Relaxed surfaces of LaSiP3 (Pna21)

Miller indices refer to the conventional cell with roughly a = 5.9 Å, b = 25.5 Å, c = 5.8 Å. A slab's termination, or an adsorbate's site, needn't be the most stable one. Unless it was free, the lattice is the bulk crystal's, which may come from another functional.

A (110) slab (16 La, 48 P and 16 Si atoms), relaxed in r2SCAN:
80
Lattice="5.7932 0 0 0 26.2182 0 0 0 29.024" pbc="T T F"
P 2.831 19.116 7.664
P 0.048 16.73 8.126
Si 0.792 18.703 8.251
La 2.946 16.242 8.753
P 0.068 23.916 9.671
Si 3.381 19.599 9.773
P 5.614 19.91 9.805
La 2.962 24.728 9.856
P 2.81 6.741 10.139
P 2.786 21.718 10.366
P 0.046 4.34 10.54
Si 0.548 21.951 10.474
P 1.207 14.491 10.666
P 4.737 14.487 10.666
P 1.207 0.959 10.775
P 4.73 0.965 10.767
Si 0.82 6.282 10.839
La 2.943 3.677 10.856
P 2.947 17.904 11.123
La 0.052 17.171 11.339
La 2.966 12.085 11.939
P 0.074 11.296 12.055
Si 3.402 7.016 12.274
P 5.633 7.306 12.517
Si 3.427 22.199 12.481
P 5.669 22.042 12.615
La 0.058 25.097 12.581
P 2.945 24.329 12.731
P 1.831 1.643 12.807
P 4.107 1.633 12.805
P 1.84 14.782 12.782
P 4.112 14.789 12.782
P 2.786 9.126 12.899
Si 0.547 9.406 13.03
P 2.951 5.178 13.434
La 0.056 4.303 13.698
P 2.789 20.56 13.875
P 0.059 18.348 14.093
Si 0.55 20.49 14.096
La 2.968 17.49 14.259
La 0.071 12.84 14.765
Si 3.447 9.84 14.928
P 2.955 11.981 14.931
P 5.686 9.77 15.149
La 2.952 26.027 15.326
P 0.054 25.152 15.59
Si 3.444 20.923 15.994
P 5.682 21.203 16.125
P 1.211 2.478 16.219
P 4.728 2.469 16.217
P 1.215 15.54 16.242
P 4.737 15.547 16.242
P 0.049 6.001 16.293
La 2.955 5.232 16.443
P 2.772 8.288 16.409
Si 0.53 8.131 16.543
P 2.736 23.024 16.507
Si 0.506 23.314 16.75
P 2.971 19.034 16.969
La 0.069 18.244 17.085
La 2.948 13.159 17.685
P 0.051 12.426 17.901
La 0.046 0.434 18.168
P 4.103 3.152 18.249
Si 3.716 24.047 18.185
P 1.833 3.146 18.257
P 1.84 15.842 18.358
P 4.104 15.839 18.358
Si 3.444 8.379 18.55
P 2.942 25.989 18.484
P 5.683 8.611 18.658
P 5.707 23.588 18.885
La 0.065 5.601 19.168
P 2.717 10.42 19.219
Si 0.484 10.73 19.251
P 2.964 6.413 19.353
La 0.05 14.088 20.271
Si 3.688 11.626 20.773
P 2.944 13.599 20.898
P 5.727 11.214 21.36

A (110) slab (16 La, 48 P and 16 Si atoms), relaxed in r2SCAN:
80
Lattice="5.7932 0 0 0 26.2182 0 0 0 26.4904" pbc="T T F"
P 5.688 8.44 7.872
P 2.961 10.805 8.107
P 5.675 19.773 8.053
La 0.072 11.47 8.309
P 0.079 23.868 8.274
Si 3.651 8.806 8.396
La 2.981 24.741 8.464
Si 3.699 19.673 8.858
P 2.731 21.708 8.897
Si 0.456 21.779 8.935
P 2.731 6.939 9.219
P 0.098 4.648 9.348
P 1.236 1.044 9.419
P 4.755 1.051 9.413
Si 0.463 6.824 9.364
P 1.214 14.286 9.38
P 4.767 14.273 9.385
P 2.986 17.796 9.528
La 2.993 3.791 9.603
La 0.085 17.076 9.71
La 2.96 12.036 10.96
Si 3.398 22.253 11.002
P 5.644 22.039 11.079
P 0.049 11.285 11.153
La 0.079 25.12 11.172
P 2.964 24.376 11.34
Si 3.42 7.08 11.38
P 1.859 1.672 11.47
P 4.134 1.665 11.469
P 5.658 7.283 11.478
P 1.847 14.736 11.47
P 4.133 14.729 11.472
P 2.742 9.152 11.993
Si 0.498 9.343 12.084
P 2.968 5.138 12.287
P 2.75 20.545 12.316
La 0.088 4.295 12.469
P 0.058 18.274 12.454
Si 0.503 20.43 12.48
La 2.969 17.44 12.676
La 0.072 12.889 13.815
Si 3.4 9.9 14.01
P 2.955 12.056 14.037
La 2.984 26.034 14.021
P 5.647 9.784 14.175
P 0.072 25.191 14.204
Si 3.395 20.986 14.406
P 5.639 21.178 14.498
P 1.237 2.446 15.021
P 4.755 2.44 15.02
P 1.236 15.6 15.018
P 4.744 15.594 15.02
P 2.762 23.046 15.012
Si 0.523 23.249 15.11
P 0.067 5.954 15.151
La 2.976 5.209 15.319
P 2.945 19.044 15.338
P 2.747 8.291 15.412
Si 0.502 8.076 15.489
La 0.064 18.294 15.531
La 2.982 13.254 16.78
La 0.097 0.321 16.887
P 0.089 12.533 16.962
P 1.859 3.061 17.077
P 4.133 3.067 17.071
P 4.111 16.043 17.11
P 1.87 16.057 17.106
Si 3.36 23.506 17.126
P 2.995 25.681 17.142
P 5.627 23.391 17.272
Si 3.353 8.551 17.556
P 5.627 8.622 17.594
Si 0.802 10.656 17.632
La 0.084 5.589 18.027
Si 0.754 21.523 18.094
P 2.976 6.462 18.216
La 2.969 18.86 18.182
P 2.779 10.557 18.438
P 0.064 19.524 18.384
P 2.791 21.89 18.618

A (130) slab (24 La, 72 P and 24 Si atoms), relaxed in r2SCAN:
120
Lattice="5.7932 0 0 0 31.2225 0 0 0 32.5239" pbc="T T F"
P 2.804 15.025 8.158
La 2.982 20.338 8.227
P 0.095 20.045 8.256
Si 0.815 14.828 8.984
P 0.047 12.914 9.407
La 2.948 12.354 9.873
Si 0.499 18.571 9.871
P 2.738 18.146 9.967
Si 3.411 15.937 10.088
P 5.626 16.413 10.157
P 2.846 0.787 10.618
La 2.975 7.008 10.596
P 1.22 9.735 10.637
P 4.74 9.738 10.627
La 0.088 22.523 10.601
P 0.086 6.184 10.671
P 2.974 21.699 10.744
P 1.18 25.426 10.697
P 4.777 25.402 10.712
Si 0.824 0.67 11.352
Si 3.439 19.662 11.518
P 5.676 19.625 11.746
P 2.977 14.661 11.832
P 0.034 30.038 11.959
P 2.794 4.266 12.056
Si 0.553 4.55 12.067
P 5.622 2.406 12.259
P 1.845 11.061 12.328
P 4.12 11.055 12.327
Si 3.392 2.032 12.384
La 0.078 13.919 12.406
P 1.855 26.539 12.465
P 4.096 26.553 12.455
La 2.926 29.529 12.624
La 0.07 8.325 13.006
La 2.971 23.867 12.967
P 2.959 7.648 13.403
P 2.76 18.618 13.38
P 0.053 23.232 13.412
Si 0.514 18.48 13.596
Si 3.428 5.529 13.827
P 5.673 5.439 14.002
P 0.072 16.431 14.227
P 2.952 0.937 14.261
La 0.049 0.329 14.72
La 2.977 15.802 14.684
P 2.774 21.682 15.079
Si 0.535 21.888 15.06
La 2.971 10.31 15.249
La 0.071 25.822 15.201
Si 3.444 19.565 15.297
P 5.684 19.734 15.341
P 1.223 13.147 15.384
P 4.757 13.148 15.382
P 1.216 28.832 15.362
P 4.728 28.829 15.366
P 2.79 4.493 15.717
P 0.06 9.581 15.738
P 2.954 25.112 15.768
Si 0.545 4.453 15.899
Si 3.442 23.167 16.625
P 0.058 2.508 16.756
P 2.957 18.039 16.786
P 5.687 23.126 16.807
P 1.86 14.472 17.142
P 4.12 14.472 17.14
P 2.787 7.886 17.183
Si 0.547 8.055 17.227
P 1.832 30.013 17.158
P 4.112 30.01 17.162
La 2.968 1.797 17.323
La 0.075 17.31 17.275
P 5.671 5.937 17.444
Si 3.432 5.731 17.464
La 0.081 11.817 17.84
La 2.946 27.291 17.804
P 2.969 11.189 18.297
P 0.056 26.683 18.263
P 2.777 22.181 18.522
Si 0.531 22.09 18.697
Si 3.41 9.14 18.928
P 2.95 4.388 19.112
P 5.657 9.002 19.144
P 0.062 19.971 19.121
La 2.967 19.295 19.518
La 0.074 3.753 19.557
La 0.03 29.314 19.9
P 1.199 1.067 20.069
P 4.751 1.081 20.058
La 2.975 13.701 20.118
Si 0.495 25.587 20.14
P 1.224 16.565 20.197
P 4.742 16.558 20.196
P 2.725 25.214 20.265
Si 3.449 23.07 20.457
P 5.69 23.354 20.468
P 2.931 28.804 20.565
P 0.08 12.958 20.692
P 2.779 7.995 20.778
Si 0.542 7.958 21.006
Si 3.721 26.95 21.172
P 1.88 2.217 21.812
P 4.076 2.194 21.827
P 0.077 5.92 21.78
La 2.985 5.096 21.923
P 1.843 17.881 21.897
P 4.116 17.885 21.887
La 0.078 20.611 21.928
P 2.983 21.436 21.853
P 5.743 26.833 21.906
P 2.73 11.207 22.366
Si 0.515 11.683 22.435
P 5.634 9.473 22.556
Si 3.396 9.049 22.652
La 0.052 15.266 22.651
P 2.943 14.706 23.117
Si 3.712 12.792 23.54
La 0.085 7.282 24.297
P 2.992 7.575 24.268
P 5.701 12.595 24.365
